Relaxed structures from a DFT study of Ir(CF3C(O)CC(CF3)O) adsorbed on Ir(211)

They can include metastable forms and reference structures, such as a clean host or a free molecule. Learned potentials proposed many of the starting structures, and made any amorphous part.

A slab (C5F6Ir121O2), relaxed in rev-vdW-DF2 with the first 60 atoms held:
134
Lattice="13.643 0 0 -2.7286 13.3674 0 0 0 27.5" pbc="T T F"
Ir 6.822 0 6
Ir -0.273 1.337 6
Ir 6.276 2.674 6
Ir -0.819 4.01 6
Ir 5.73 5.347 6
Ir -1.364 6.684 6
Ir 5.184 8.02 6
Ir -1.91 9.357 6
Ir 4.639 10.694 6
Ir -2.456 12.031 6
Ir 2.183 0.446 6.788
Ir 8.732 1.782 6.788
Ir 1.637 3.119 6.788
Ir 8.186 4.456 6.788
Ir 1.091 5.792 6.788
Ir 7.64 7.129 6.788
Ir 0.546 8.466 6.788
Ir 7.094 9.803 6.788
Ir 0 11.139 6.788
Ir 6.549 12.476 6.788
Ir 11.187 0.891 7.575
Ir 4.093 2.228 7.575
Ir 10.642 3.565 7.575
Ir 3.547 4.901 7.575
Ir 10.096 6.238 7.575
Ir 3.002 7.575 7.575
Ir 9.55 8.912 7.575
Ir 2.456 10.248 7.575
Ir 9.004 11.585 7.575
Ir 1.91 12.922 7.575
Ir 0 0 8.363
Ir 6.549 1.337 8.363
Ir -0.546 2.674 8.363
Ir 6.003 4.01 8.363
Ir -1.091 5.347 8.363
Ir 5.457 6.684 8.363
Ir -1.637 8.02 8.363
Ir 4.912 9.357 8.363
Ir -2.183 10.694 8.363
Ir 4.366 12.031 8.363
Ir 9.004 0.446 9.151
Ir 1.91 1.782 9.151
Ir 8.459 3.119 9.151
Ir 1.364 4.456 9.151
Ir 7.913 5.792 9.151
Ir 0.819 7.129 9.151
Ir 7.367 8.466 9.151
Ir 0.273 9.803 9.151
Ir 6.822 11.139 9.151
Ir -0.273 12.476 9.151
Ir 4.366 0.891 9.938
Ir 10.914 2.228 9.938
Ir 3.82 3.565 9.938
Ir 10.369 4.901 9.938
Ir 3.274 6.238 9.938
Ir 9.823 7.575 9.938
Ir 2.729 8.912 9.938
Ir 9.277 10.248 9.938
Ir 2.183 11.585 9.938
Ir 8.732 12.922 9.938
Ir 13.341 1.331 10.719
Ir 6.252 2.672 10.719
Ir 12.799 4 10.714
Ir 5.707 5.346 10.722
Ir 12.252 6.666 10.69
Ir 5.159 8.02 10.722
Ir 11.702 9.346 10.72
Ir 4.626 10.692 10.714
Ir 11.16 12.02 10.73
Ir 4.069 13.36 10.721
Ir 8.696 1.779 11.449
Ir 2.147 0.437 11.461
Ir 1.601 3.11 11.454
Ir 8.15 4.46 11.457
Ir 1.054 5.784 11.458
Ir 7.611 7.134 11.459
Ir 0.504 8.46 11.465
Ir 7.07 9.798 11.455
Ir -0.045 11.128 11.472
Ir 6.523 12.467 11.465
Ir 11.19 0.886 12.291
Ir 4.096 2.232 12.258
Ir 10.649 3.558 12.261
Ir 3.555 4.907 12.259
Ir 10.096 6.255 12.259
Ir 3.01 7.579 12.261
Ir 9.528 8.938 12.268
Ir 2.45 10.247 12.261
Ir 9.004 11.59 12.303
Ir 1.915 12.919 12.262
Ir 6.539 1.339 13.144
Ir -0.544 2.669 13.137
Ir 5.986 4.008 13.135
Ir -1.091 5.343 13.118
Ir 5.469 6.693 13.148
Ir -1.614 7.97 13.117
Ir 4.346 12.033 13.142
Ir 10.911 13.362 13.132
Ir 4.911 9.363 13.154
Ir 11.448 10.725 13.159
Ir 8.959 0.466 13.765
Ir 1.889 1.785 13.785
Ir 8.421 3.134 13.775
Ir 1.349 4.446 13.782
Ir 7.902 5.803 13.782
Ir 0.825 7.107 13.79
Ir 7.359 8.472 13.791
Ir 6.783 11.126 13.768
Ir -0.277 12.496 13.796
Ir 0.237 9.784 13.865
Ir 4.27 0.883 14.504
Ir 10.789 2.25 14.498
Ir 3.722 3.547 14.503
Ir 10.268 4.886 14.497
Ir 3.189 6.211 14.504
Ir 9.791 7.554 14.523
Ir 2.632 8.886 14.504
Ir 2.08 11.564 14.506
Ir 8.61 12.949 14.546
Ir 9.223 10.259 14.668
Ir 11.646 9.281 15.257
O 7.912 12.686 16.498
C 9.188 10.7 16.658
O 11.278 9.679 17.139
C 8.112 11.568 17.052
F 5.887 10.851 17.237
C 10.198 10.323 17.518
C 6.974 11.135 18.004
F 7.285 10.027 18.699
F 6.635 12.11 18.86
C 10.291 10.695 18.999
F -2.117 11.142 19.303
F 9.414 11.677 19.331
F 10.035 9.625 19.784

A slab (C5F6Ir121O2), relaxed in rev-vdW-DF2 with the first 60 atoms held:
134
Lattice="13.643 0 0 -2.7286 13.3674 0 0 0 27.5" pbc="T T F"
Ir 6.822 0 6
Ir -0.273 1.337 6
Ir 6.276 2.674 6
Ir -0.819 4.01 6
Ir 5.73 5.347 6
Ir -1.364 6.684 6
Ir 5.184 8.02 6
Ir -1.91 9.357 6
Ir 4.639 10.694 6
Ir -2.456 12.031 6
Ir 2.183 0.446 6.788
Ir 8.732 1.782 6.788
Ir 1.637 3.119 6.788
Ir 8.186 4.456 6.788
Ir 1.091 5.792 6.788
Ir 7.64 7.129 6.788
Ir 0.546 8.466 6.788
Ir 7.094 9.803 6.788
Ir 0 11.139 6.788
Ir 6.549 12.476 6.788
Ir 11.187 0.891 7.575
Ir 4.093 2.228 7.575
Ir 10.642 3.565 7.575
Ir 3.547 4.901 7.575
Ir 10.096 6.238 7.575
Ir 3.002 7.575 7.575
Ir 9.55 8.912 7.575
Ir 2.456 10.248 7.575
Ir 9.004 11.585 7.575
Ir 1.91 12.922 7.575
Ir 0 0 8.363
Ir 6.549 1.337 8.363
Ir -0.546 2.674 8.363
Ir 6.003 4.01 8.363
Ir -1.091 5.347 8.363
Ir 5.457 6.684 8.363
Ir -1.637 8.02 8.363
Ir 4.912 9.357 8.363
Ir -2.183 10.694 8.363
Ir 4.366 12.031 8.363
Ir 9.004 0.446 9.151
Ir 1.91 1.782 9.151
Ir 8.459 3.119 9.151
Ir 1.364 4.456 9.151
Ir 7.913 5.792 9.151
Ir 0.819 7.129 9.151
Ir 7.367 8.466 9.151
Ir 0.273 9.803 9.151
Ir 6.822 11.139 9.151
Ir -0.273 12.476 9.151
Ir 4.366 0.891 9.938
Ir 10.914 2.228 9.938
Ir 3.82 3.565 9.938
Ir 10.369 4.901 9.938
Ir 3.274 6.238 9.938
Ir 9.823 7.575 9.938
Ir 2.729 8.912 9.938
Ir 9.277 10.248 9.938
Ir 2.183 11.585 9.938
Ir 8.732 12.922 9.938
Ir 13.351 1.335 10.72
Ir 6.25 2.666 10.716
Ir 12.802 4.006 10.723
Ir 5.704 5.337 10.702
Ir 12.253 6.682 10.721
Ir 5.16 8.007 10.715
Ir 11.715 9.354 10.719
Ir 4.611 10.687 10.728
Ir 11.165 12.025 10.72
Ir 4.067 13.365 10.714
Ir 2.153 0.436 11.459
Ir 8.695 1.775 11.454
Ir 1.608 3.12 11.46
Ir 8.149 4.451 11.459
Ir 1.061 5.791 11.452
Ir 7.592 7.124 11.476
Ir 0.503 8.47 11.486
Ir 7.056 9.793 11.462
Ir -0.038 11.119 11.49
Ir 6.514 12.471 11.461
Ir 2.984 7.573 12.232
Ir 11.199 0.896 12.26
Ir 4.103 2.219 12.27
Ir 10.647 3.567 12.259
Ir 3.558 4.921 12.272
Ir 10.101 6.243 12.266
Ir 9.539 8.911 12.264
Ir 2.445 10.253 12.26
Ir 9.009 11.589 12.262
Ir 1.92 12.912 12.278
Ir 0.005 0.002 13.148
Ir 6.55 1.337 13.138
Ir 13.088 2.666 13.135
Ir 6.003 4.015 13.125
Ir 11.99 8.019 13.13
Ir 4.924 9.388 13.082
Ir 11.421 10.699 13.121
Ir 4.376 12.037 13.117
Ir -1.086 5.342 13.151
Ir 5.479 6.661 13.221
Ir 8.988 0.454 13.784
Ir 1.892 1.789 13.784
Ir 8.444 3.113 13.784
Ir 1.355 4.463 13.786
Ir 7.915 5.772 13.794
Ir 0.798 7.1 13.772
Ir 6.821 11.158 13.793
Ir -0.289 12.482 13.784
Ir 7.329 8.476 13.872
Ir 0.221 9.816 13.868
Ir 4.267 0.875 14.506
Ir 10.818 2.211 14.505
Ir 3.726 3.543 14.503
Ir 10.28 4.877 14.505
Ir 3.23 6.243 14.533
Ir 9.72 7.554 14.509
Ir 2.62 8.871 14.511
Ir 9.18 10.237 14.513
Ir 8.638 12.916 14.506
Ir 2.147 11.575 14.559
Ir 4.964 8.115 15.298
O -0.047 9.738 15.981
C 2.31 10.114 16.166
O 4.593 9.587 16.735
C 0.997 9.874 16.692
C 3.555 10.305 16.889
F 4.653 12.384 17.234
C 3.79 11.517 17.813
F 2.64 12.178 18.066
C 0.723 9.667 18.196
F -0.052 8.585 18.389
F 0.09 10.741 18.708
F 1.872 9.482 18.887
F 4.322 11.127 18.987

A slab (C5F6Ir121O2), relaxed in rev-vdW-DF2 with the first 60 atoms held:
134
Lattice="13.643 0 0 -2.7286 13.3674 0 0 0 27.5" pbc="T T F"
Ir 6.822 0 6
Ir -0.273 1.337 6
Ir 6.276 2.674 6
Ir -0.819 4.01 6
Ir 5.73 5.347 6
Ir -1.364 6.684 6
Ir 5.184 8.02 6
Ir -1.91 9.357 6
Ir 4.639 10.694 6
Ir -2.456 12.031 6
Ir 2.183 0.446 6.788
Ir 8.732 1.782 6.788
Ir 1.637 3.119 6.788
Ir 8.186 4.456 6.788
Ir 1.091 5.792 6.788
Ir 7.64 7.129 6.788
Ir 0.546 8.466 6.788
Ir 7.094 9.803 6.788
Ir 0 11.139 6.788
Ir 6.549 12.476 6.788
Ir 11.187 0.891 7.575
Ir 4.093 2.228 7.575
Ir 10.642 3.565 7.575
Ir 3.547 4.901 7.575
Ir 10.096 6.238 7.575
Ir 3.002 7.575 7.575
Ir 9.55 8.912 7.575
Ir 2.456 10.248 7.575
Ir 9.004 11.585 7.575
Ir 1.91 12.922 7.575
Ir 0 0 8.363
Ir 6.549 1.337 8.363
Ir -0.546 2.674 8.363
Ir 6.003 4.01 8.363
Ir -1.091 5.347 8.363
Ir 5.457 6.684 8.363
Ir -1.637 8.02 8.363
Ir 4.912 9.357 8.363
Ir -2.183 10.694 8.363
Ir 4.366 12.031 8.363
Ir 9.004 0.446 9.151
Ir 1.91 1.782 9.151
Ir 8.459 3.119 9.151
Ir 1.364 4.456 9.151
Ir 7.913 5.792 9.151
Ir 0.819 7.129 9.151
Ir 7.367 8.466 9.151
Ir 0.273 9.803 9.151
Ir 6.822 11.139 9.151
Ir -0.273 12.476 9.151
Ir 4.366 0.891 9.938
Ir 10.914 2.228 9.938
Ir 3.82 3.565 9.938
Ir 10.369 4.901 9.938
Ir 3.274 6.238 9.938
Ir 9.823 7.575 9.938
Ir 2.729 8.912 9.938
Ir 9.277 10.248 9.938
Ir 2.183 11.585 9.938
Ir 8.732 12.922 9.938
Ir 13.345 1.335 10.717
Ir 6.251 2.67 10.718
Ir 12.799 4.004 10.711
Ir 5.701 5.339 10.722
Ir 12.25 6.68 10.724
Ir 5.155 8.019 10.727
Ir 11.706 9.352 10.714
Ir 4.619 10.69 10.724
Ir 11.16 12.025 10.719
Ir 4.064 13.361 10.721
Ir 2.147 0.445 11.452
Ir 8.691 1.774 11.459
Ir 1.609 3.117 11.45
Ir 8.151 4.454 11.461
Ir 1.062 5.787 11.454
Ir 7.599 7.126 11.466
Ir 0.514 8.461 11.455
Ir 7.063 9.796 11.458
Ir -0.042 11.134 11.455
Ir 6.511 12.466 11.461
Ir 9.533 8.911 12.238
Ir 11.191 0.895 12.266
Ir 4.099 2.244 12.259
Ir 10.647 3.559 12.264
Ir 3.556 4.932 12.295
Ir 10.088 6.235 12.263
Ir 3.009 7.589 12.286
Ir 2.456 10.226 12.299
Ir 8.998 11.581 12.268
Ir 1.92 12.91 12.266
Ir 13.635 0.01 13.133
Ir 6.546 1.335 13.143
Ir -0.545 2.682 13.138
Ir 5.997 4.006 13.133
Ir 12.547 5.333 13.13
Ir 5.464 6.685 13.142
Ir -1.611 7.983 13.112
Ir 4.915 9.356 13.141
Ir 4.353 12.023 13.135
Ir 11.438 10.735 13.153
Ir 8.985 0.434 13.785
Ir 1.881 1.781 13.776
Ir 8.436 3.123 13.784
Ir 1.361 4.45 13.783
Ir 7.904 5.796 13.788
Ir 0.79 7.071 13.758
Ir 7.38 8.47 13.794
Ir 0.209 9.849 13.778
Ir 6.8 11.132 13.785
Ir -0.299 12.512 13.783
Ir 4.265 0.886 14.5
Ir 10.805 2.205 14.503
Ir 3.729 3.517 14.504
Ir 10.271 4.879 14.503
Ir 9.802 7.583 14.537
Ir 2.061 11.614 14.509
Ir 8.628 12.899 14.506
Ir 3.199 6.207 14.582
Ir 2.541 8.903 14.612
Ir 9.251 10.238 14.55
Ir 11.654 9.273 15.288
C 1.643 8.575 16.38
O 3.293 6.762 16.485
C 2.988 8.088 16.565
O -0.708 9.13 16.741
F 5.255 8.777 16.823
C 0.468 8.598 17.07
C 4.026 8.863 17.384
F 3.701 10.173 17.481
F -0.624 7.067 18.501
C 0.368 7.99 18.472
F 4.121 8.368 18.636
F 1.505 7.386 18.858
F 0.066 8.941 19.387

A slab (C5F6Ir121O2), relaxed in rev-vdW-DF2 with the first 60 atoms held:
134
Lattice="13.643 0 0 -2.7286 13.3674 0 0 0 27.5" pbc="T T F"
Ir 6.822 0 6
Ir -0.273 1.337 6
Ir 6.276 2.674 6
Ir -0.819 4.01 6
Ir 5.73 5.347 6
Ir -1.364 6.684 6
Ir 5.184 8.02 6
Ir -1.91 9.357 6
Ir 4.639 10.694 6
Ir -2.456 12.031 6
Ir 2.183 0.446 6.788
Ir 8.732 1.782 6.788
Ir 1.637 3.119 6.788
Ir 8.186 4.456 6.788
Ir 1.091 5.792 6.788
Ir 7.64 7.129 6.788
Ir 0.546 8.466 6.788
Ir 7.094 9.803 6.788
Ir 0 11.139 6.788
Ir 6.549 12.476 6.788
Ir 11.187 0.891 7.575
Ir 4.093 2.228 7.575
Ir 10.642 3.565 7.575
Ir 3.547 4.901 7.575
Ir 10.096 6.238 7.575
Ir 3.002 7.575 7.575
Ir 9.55 8.912 7.575
Ir 2.456 10.248 7.575
Ir 9.004 11.585 7.575
Ir 1.91 12.922 7.575
Ir 0 0 8.363
Ir 6.549 1.337 8.363
Ir -0.546 2.674 8.363
Ir 6.003 4.01 8.363
Ir -1.091 5.347 8.363
Ir 5.457 6.684 8.363
Ir -1.637 8.02 8.363
Ir 4.912 9.357 8.363
Ir -2.183 10.694 8.363
Ir 4.366 12.031 8.363
Ir 9.004 0.446 9.151
Ir 1.91 1.782 9.151
Ir 8.459 3.119 9.151
Ir 1.364 4.456 9.151
Ir 7.913 5.792 9.151
Ir 0.819 7.129 9.151
Ir 7.367 8.466 9.151
Ir 0.273 9.803 9.151
Ir 6.822 11.139 9.151
Ir -0.273 12.476 9.151
Ir 4.366 0.891 9.938
Ir 10.914 2.228 9.938
Ir 3.82 3.565 9.938
Ir 10.369 4.901 9.938
Ir 3.274 6.238 9.938
Ir 9.823 7.575 9.938
Ir 2.729 8.912 9.938
Ir 9.277 10.248 9.938
Ir 2.183 11.585 9.938
Ir 8.732 12.922 9.938
Ir 6.79 0.002 10.714
Ir 13.358 1.335 10.717
Ir 6.249 2.673 10.705
Ir 12.806 4.005 10.723
Ir 5.698 5.335 10.717
Ir 12.255 6.678 10.72
Ir 5.157 8.014 10.712
Ir 11.707 9.351 10.722
Ir 4.609 10.69 10.715
Ir 11.16 12.029 10.72
Ir 2.15 0.441 11.457
Ir 8.68 1.767 11.479
Ir 1.614 3.116 11.466
Ir 8.151 4.444 11.46
Ir 1.064 5.792 11.463
Ir 7.597 7.118 11.461
Ir 0.511 8.461 11.459
Ir 7.058 9.793 11.461
Ir -0.035 11.134 11.451
Ir 6.51 12.473 11.458
Ir 1.897 12.916 12.241
Ir 11.177 0.891 12.261
Ir 4.106 2.228 12.276
Ir 10.654 3.563 12.264
Ir 3.55 4.937 12.306
Ir 10.099 6.234 12.258
Ir 3.002 7.584 12.297
Ir 9.556 8.911 12.259
Ir 2.443 10.227 12.253
Ir 9.017 11.589 12.26
Ir 13.085 2.677 13.138
Ir 6.008 4 13.13
Ir -1.087 5.338 13.145
Ir 5.464 6.68 13.117
Ir 11.994 8.005 13.145
Ir 4.92 9.36 13.089
Ir 11.458 10.696 13.138
Ir 4.393 11.999 13.066
Ir 13.634 0.013 13.152
Ir 6.554 1.359 13.245
Ir 1.887 1.773 13.783
Ir 8.451 3.135 13.796
Ir 1.379 4.476 13.796
Ir 7.899 5.791 13.787
Ir 0.77 7.128 13.776
Ir 7.362 8.457 13.786
Ir 0.238 9.793 13.77
Ir 6.842 11.119 13.787
Ir -0.307 12.486 13.772
Ir 8.973 0.413 13.861
Ir 4.318 0.878 14.545
Ir 10.809 2.204 14.507
Ir 3.73 3.519 14.515
Ir 10.276 4.885 14.506
Ir 9.73 7.553 14.504
Ir 9.195 10.22 14.505
Ir 2.031 11.593 14.49
Ir 8.645 12.897 14.507
Ir 3.213 6.234 14.596
Ir 2.677 8.994 14.596
Ir 3.946 13.084 15.295
C 3.599 9.47 16.277
O 3.655 6.964 16.408
C 3.029 8.168 16.552
O 4.345 11.764 16.731
C 4.236 10.478 16.972
F 0.953 7.119 17.123
C 1.84 8.066 17.52
F 1.174 9.238 17.625
F 6.238 10.576 18.232
C 4.958 10.136 18.284
F 4.987 8.811 18.523
F 2.268 7.723 18.755
F 4.359 10.739 19.337
